Relaxed structures from a DFT study of gaseous MoBr4; name: molybdenum tetrabromide

They can include metastable forms and fragments. An ion may have rearranged or come apart. Learned potentials proposed many of the starting structures.

The cation of MoBr4 (4 Br and 1 Mo atoms, charge +1, doublet), relaxed in ωB97X-D3(BJ):
5
pbc="F F F"
Mo -0.001 0 -0.001
Br -0.051 2.105 -0.91
Br -0.763 0.034 2.162
Br 2.148 -0.798 0.049
Br -1.334 -1.34 -1.3

The anion of MoBr4 (4 Br and 1 Mo atoms, charge -1, quartet), relaxed in ωB97X-D3(BJ):
5
pbc="F F F"
Mo -0.083 0.006 -0.209
Br -0.005 2.349 -1.073
Br -1.38 0.371 1.821
Br 2.253 -0.427 0.332
Br -0.786 -2.299 -0.87
